Relaxed point defects in MoSeS (P-3m1)

Each is one defect in a periodic cell, named by the atoms that it adds and removes. Nearby atoms may have rearranged, and its site needn't be the most stable one. Unless it was free, the lattice is the bulk crystal's, which may come from another functional.

One Mo vacancy (Mo23S24Se24), relaxed in r2SCAN+rVV10:
71
Lattice="-9.7245 -5.6144 0 9.7245 -5.6144 0 0 0 12.8705" pbc="T T T"
S 0 -9.302 1.48
S -4.829 -6.573 1.494
S 4.829 -6.573 1.494
S -1.618 -6.51 1.494
S 1.618 -6.51 1.494
S -6.518 -3.763 1.482
S -3.277 -3.761 1.494
S 3.277 -3.761 1.494
S 6.518 -3.763 1.482
S 0 -3.702 1.482
S -1.669 -0.963 1.48
S 1.669 -0.963 1.48
Mo -1.579 -8.399 2.969
Mo 1.579 -8.399 2.969
Mo -6.484 -5.661 2.969
Mo 6.484 -5.661 2.969
Mo -3.241 -5.614 3.021
Mo 0 -5.579 3.012
Mo 3.241 -5.614 3.021
Mo -4.893 -2.825 3.012
Mo -1.661 -2.783 2.969
Mo 1.661 -2.783 2.969
Mo 4.893 -2.825 3.012
Se 0 -9.386 4.682
Se -4.862 -6.564 4.701
Se 4.862 -6.564 4.701
Se -1.609 -6.543 4.701
Se 1.609 -6.543 4.701
Se -6.531 -3.771 4.67
Se 6.531 -3.771 4.67
Se -3.253 -3.736 4.701
Se 0 -3.687 4.67
Se 3.253 -3.736 4.701
Se -1.596 -0.922 4.682
Se 1.596 -0.922 4.682
Se -3.242 -7.487 8.112
Se 0 -7.487 8.111
Se 3.242 -7.487 8.112
Se -8.104 -4.679 8.109
Se -4.863 -4.678 8.112
Se -1.62 -4.678 8.112
Se 1.62 -4.678 8.112
Se 4.863 -4.678 8.112
Se 8.104 -4.679 8.109
Se -3.241 -1.871 8.111
Se 0 -1.871 8.109
Se 3.241 -1.871 8.111
Mo -1.619 -8.422 9.803
Mo 1.619 -8.422 9.803
Mo -6.485 -5.616 9.803
Mo -3.241 -5.614 9.802
Mo 0 -5.616 9.805
Mo 3.241 -5.614 9.802
Mo 6.485 -5.616 9.803
Mo -4.861 -2.806 9.805
Mo -1.621 -2.805 9.803
Mo 1.621 -2.805 9.803
Mo 4.861 -2.806 9.805
Mo 0 0 9.801
S -3.241 -7.486 11.321
S 0 -7.489 11.326
S 3.241 -7.486 11.321
S -8.105 -4.679 11.321
S -4.862 -4.679 11.321
S -1.621 -4.678 11.321
S 1.621 -4.678 11.321
S 4.862 -4.679 11.321
S 8.105 -4.679 11.321
S -3.239 -1.87 11.326
S 0 -1.87 11.321
S 3.239 -1.87 11.326
